Relaxed structures from a DFT study of the etch step (*Si)2(*SiF)CF + HF(g) → (*Si)2CHF + *SiF2 (HF breaking the C-Si dimer bond; C in place of the reacting Si atom) on Si(100)-(2×1), with one F on each dimer atom

They can include metastable forms, forms that only their symmetry keeps from distorting, and reference structures, such as a clean host or a free molecule. Many lattices were held, and may come from another functional. Learned potentials proposed many of the starting structures, and made any amorphous part.

A slab (1 C, 9 F, 17 H and 55 Si atoms), relaxed in r2SCAN+rVV10 with the first 32 atoms held:
82
Lattice="10.8715 0 0 0 10.8715 0 0 0 25" pbc="T T F"
H 0.806 0.806 6.004
H 6.24 0.804 6
H 1.912 1.912 6.004
H 7.35 1.914 6
H 3.523 3.523 6.004
H 8.957 3.522 6
H 4.63 4.63 6.004
H 10.068 4.632 6
H 0.804 6.24 6
H 6.241 6.241 6.004
H 1.914 7.35 6
H 7.348 7.348 6.004
H 3.522 8.957 6
H 8.959 8.959 6.004
H 4.632 10.068 6
H 10.066 10.066 6.004
Si 0 0 6.927
Si 5.436 0 6.927
Si 2.718 2.718 6.927
Si 8.154 2.718 6.927
Si 0 5.436 6.927
Si 5.436 5.436 6.927
Si 2.718 8.154 6.927
Si 8.154 8.154 6.927
Si 4.077 1.359 8.286
Si 9.513 1.359 8.286
Si 1.359 4.077 8.286
Si 6.795 4.077 8.286
Si 4.077 6.795 8.286
Si 9.513 6.795 8.286
Si 1.359 9.513 8.286
Si 6.795 9.513 8.286
Si 8.134 0.015 9.645
Si 5.467 2.682 9.625
Si 10.844 2.743 9.643
Si 2.692 5.459 9.637
Si 0.011 8.14 9.639
Si 5.406 8.195 9.641
Si 8.191 5.413 9.65
Si 2.743 10.838 9.653
Si 1.343 1.347 10.912
Si 4.084 4.059 10.882
Si 6.81 6.829 10.893
Si 9.507 9.512 10.94
Si 6.79 1.348 11.071
Si 9.535 4.081 11.106
Si 1.349 6.806 11.06
Si 4.071 9.502 11.118
Si 2.725 2.698 12.205
Si 5.45 5.448 12.156
Si 8.146 8.154 12.27
Si 0 10.869 12.257
Si 5.425 0.024 12.502
Si 8.14 2.71 12.457
Si 0.061 5.443 12.505
Si 2.703 8.105 12.504
Si 9.603 1.339 13.719
Si 1.639 4.102 13.731
Si 6.706 4.17 13.657
Si 4.048 6.515 13.7
Si 9.46 6.85 13.74
Si 1.301 9.579 13.745
Si 3.986 1.465 13.761
Si 6.804 9.419 13.75
C 3.259 4.909 14.56
Si 4.712 3.506 14.736
Si 0.551 2.317 14.942
Si 7.635 5.922 14.91
Si 5.845 7.549 14.921
Si 10.357 8.67 14.937
Si 8.647 10.383 14.929
Si 2.192 0.529 14.968
F 2.933 5.281 15.92
F 5.003 3.502 16.309
F 2.601 0.066 16.443
F 10.789 2.728 16.353
F 8.013 5.49 16.407
F 5.455 7.949 16.424
F 10.741 8.283 16.447
F 8.264 10.779 16.435
F 2.507 2.875 16.941
H 2.712 3.786 16.951

A slab (1 C, 9 F, 17 H and 55 Si atoms), relaxed in r2SCAN+rVV10 with the first 32 atoms held:
82
Lattice="10.8715 0 0 0 10.8715 0 0 0 25" pbc="T T F"
H 0.806 0.806 6.004
H 6.24 0.804 6
H 1.912 1.912 6.004
H 7.35 1.914 6
H 3.523 3.523 6.004
H 8.957 3.522 6
H 4.63 4.63 6.004
H 10.068 4.632 6
H 0.804 6.24 6
H 6.241 6.241 6.004
H 1.914 7.35 6
H 7.348 7.348 6.004
H 3.522 8.957 6
H 8.959 8.959 6.004
H 4.632 10.068 6
H 10.066 10.066 6.004
Si 0 0 6.927
Si 5.436 0 6.927
Si 2.718 2.718 6.927
Si 8.154 2.718 6.927
Si 0 5.436 6.927
Si 5.436 5.436 6.927
Si 2.718 8.154 6.927
Si 8.154 8.154 6.927
Si 4.077 1.359 8.286
Si 9.513 1.359 8.286
Si 1.359 4.077 8.286
Si 6.795 4.077 8.286
Si 4.077 6.795 8.286
Si 9.513 6.795 8.286
Si 1.359 9.513 8.286
Si 6.795 9.513 8.286
Si 8.137 0.016 9.641
Si 5.471 2.682 9.629
Si 10.865 2.734 9.64
Si 2.69 5.464 9.638
Si 0.005 8.148 9.637
Si 5.42 8.161 9.64
Si 8.162 5.422 9.652
Si 2.733 10.863 9.652
Si 4.088 4.066 10.883
Si 9.506 9.52 10.947
Si 1.371 1.384 10.965
Si 9.529 4.079 11.047
Si 6.772 6.784 10.966
Si 4.076 9.498 11.048
Si 6.805 1.35 11.069
Si 1.34 6.814 11.051
Si 0 0.017 12.272
Si 2.767 2.765 12.275
Si 5.39 5.388 12.273
Si 8.138 8.155 12.273
Si 8.192 2.715 12.432
Si 10.865 5.449 12.442
Si 2.705 8.161 12.441
Si 5.441 10.835 12.433
Si 4.027 1.371 13.691
Si 6.784 4.127 13.689
Si 1.54 4.181 13.702
Si 3.975 6.616 13.7
Si 9.449 6.853 13.731
Si 1.302 9.577 13.731
Si 9.605 1.344 13.754
Si 6.813 9.424 13.755
C 2.681 5.475 14.639
Si 2.212 0.525 14.925
Si 0.581 2.333 14.921
Si 7.628 5.942 14.924
Si 5.822 7.576 14.92
Si 10.373 8.655 14.923
Si 8.664 10.366 14.943
Si 5.481 2.675 14.978
F 1.771 6.385 15.259
H 3.196 4.96 15.457
F 6.475 1.681 15.739
F 4.691 3.467 16.121
F 2.616 0.159 16.434
F 0.193 2.696 16.435
F 7.992 5.539 16.434
F 5.462 7.96 16.435
F 10.738 8.292 16.44
F 8.352 10.678 16.481

A slab (1 C, 9 F, 17 H and 55 Si atoms), relaxed in r2SCAN+rVV10 with the first 32 atoms held:
82
Lattice="10.8715 0 0 0 10.8715 0 0 0 25" pbc="T T F"
H 0.806 0.806 6.004
H 6.24 0.804 6
H 1.912 1.912 6.004
H 7.35 1.914 6
H 3.523 3.523 6.004
H 8.957 3.522 6
H 4.63 4.63 6.004
H 10.068 4.632 6
H 0.804 6.24 6
H 6.241 6.241 6.004
H 1.914 7.35 6
H 7.348 7.348 6.004
H 3.522 8.957 6
H 8.959 8.959 6.004
H 4.632 10.068 6
H 10.066 10.066 6.004
Si 0 0 6.927
Si 5.436 0 6.927
Si 2.718 2.718 6.927
Si 8.154 2.718 6.927
Si 0 5.436 6.927
Si 5.436 5.436 6.927
Si 2.718 8.154 6.927
Si 8.154 8.154 6.927
Si 4.077 1.359 8.286
Si 9.513 1.359 8.286
Si 1.359 4.077 8.286
Si 6.795 4.077 8.286
Si 4.077 6.795 8.286
Si 9.513 6.795 8.286
Si 1.359 9.513 8.286
Si 6.795 9.513 8.286
Si 8.138 0.02 9.644
Si 5.472 2.685 9.625
Si 10.831 2.746 9.641
Si 2.697 5.461 9.636
Si 0.013 8.143 9.64
Si 5.41 8.183 9.644
Si 2.741 10.835 9.65
Si 8.187 5.412 9.653
Si 1.327 1.343 10.893
Si 4.094 4.067 10.882
Si 6.805 6.811 10.911
Si 9.511 9.519 10.94
Si 6.806 1.361 11.072
Si 9.521 4.081 11.116
Si 1.352 6.806 11.056
Si 4.073 9.493 11.108
Si 2.708 2.701 12.157
Si 5.457 5.426 12.203
Si 0 0.006 12.268
Si 8.153 8.155 12.257
Si 5.439 0.019 12.466
Si 8.13 2.724 12.502
Si 0.054 5.447 12.493
Si 2.713 8.096 12.503
Si 9.612 1.352 13.75
Si 3.989 1.465 13.672
Si 1.642 4.107 13.692
Si 4.046 6.51 13.724
Si 9.459 6.854 13.729
Si 6.819 9.433 13.728
Si 1.308 9.568 13.739
Si 6.685 4.159 13.758
C 3.229 4.909 14.575
Si 4.641 3.467 14.765
Si 2.235 0.525 14.91
Si 0.608 2.316 14.92
Si 7.648 5.947 14.943
Si 5.857 7.58 14.905
Si 10.363 8.666 14.933
Si 8.655 10.381 14.933
F 2.832 5.249 15.888
F 4.698 3.168 16.329
F 2.667 0.134 16.405
F 0.199 2.701 16.422
F 8.123 5.569 16.425
F 5.474 8.093 16.398
F 10.742 8.28 16.444
F 8.258 10.756 16.442
F 5.377 5.6 17.124
H 5.28 6.471 17.43

A slab (1 C, 9 F, 17 H and 55 Si atoms), relaxed in r2SCAN+rVV10 with the first 32 atoms held:
82
Lattice="10.8715 0 0 0 10.8715 0 0 0 25" pbc="T T F"
H 0.806 0.806 6.004
H 6.24 0.804 6
H 1.912 1.912 6.004
H 7.35 1.914 6
H 3.523 3.523 6.004
H 8.957 3.522 6
H 4.63 4.63 6.004
H 10.068 4.632 6
H 0.804 6.24 6
H 6.241 6.241 6.004
H 1.914 7.35 6
H 7.348 7.348 6.004
H 3.522 8.957 6
H 8.959 8.959 6.004
H 4.632 10.068 6
H 10.066 10.066 6.004
Si 0 0 6.927
Si 5.436 0 6.927
Si 2.718 2.718 6.927
Si 8.154 2.718 6.927
Si 0 5.436 6.927
Si 5.436 5.436 6.927
Si 2.718 8.154 6.927
Si 8.154 8.154 6.927
Si 4.077 1.359 8.286
Si 9.513 1.359 8.286
Si 1.359 4.077 8.286
Si 6.795 4.077 8.286
Si 4.077 6.795 8.286
Si 9.513 6.795 8.286
Si 1.359 9.513 8.286
Si 6.795 9.513 8.286
Si 8.133 0.016 9.644
Si 5.469 2.682 9.625
Si 10.842 2.744 9.644
Si 8.19 5.413 9.65
Si 2.693 5.457 9.636
Si 0.01 8.141 9.64
Si 5.407 8.195 9.641
Si 2.742 10.838 9.652
Si 1.343 1.349 10.91
Si 4.087 4.059 10.881
Si 6.811 6.827 10.893
Si 9.505 9.514 10.94
Si 6.793 1.349 11.073
Si 9.531 4.081 11.108
Si 1.348 6.803 11.055
Si 4.073 9.504 11.116
Si 2.73 2.694 12.201
Si 5.453 5.445 12.158
Si 10.868 0.003 12.257
Si 8.148 8.154 12.269
Si 5.429 0.026 12.502
Si 8.133 2.716 12.468
Si 0.058 5.441 12.501
Si 2.706 8.1 12.493
Si 9.593 1.34 13.729
Si 1.646 4.108 13.718
Si 6.687 4.165 13.674
Si 4.047 6.513 13.693
Si 9.458 6.845 13.739
Si 1.298 9.568 13.726
Si 3.995 1.469 13.761
Si 6.804 9.417 13.75
C 3.242 4.924 14.574
Si 4.684 3.514 14.768
Si 2.205 0.504 14.942
Si 0.577 2.3 14.9
Si 7.629 5.92 14.91
Si 5.84 7.55 14.92
Si 10.36 8.664 14.932
Si 8.648 10.374 14.933
F 2.895 5.32 15.885
F 4.985 3.46 16.331
F 2.577 0.022 16.423
F 0.074 2.695 16.396
F 8.017 5.492 16.407
F 5.457 7.956 16.423
F 10.747 8.289 16.443
F 8.276 10.77 16.443
F 2.563 2.756 17.14
H 1.674 2.866 17.387
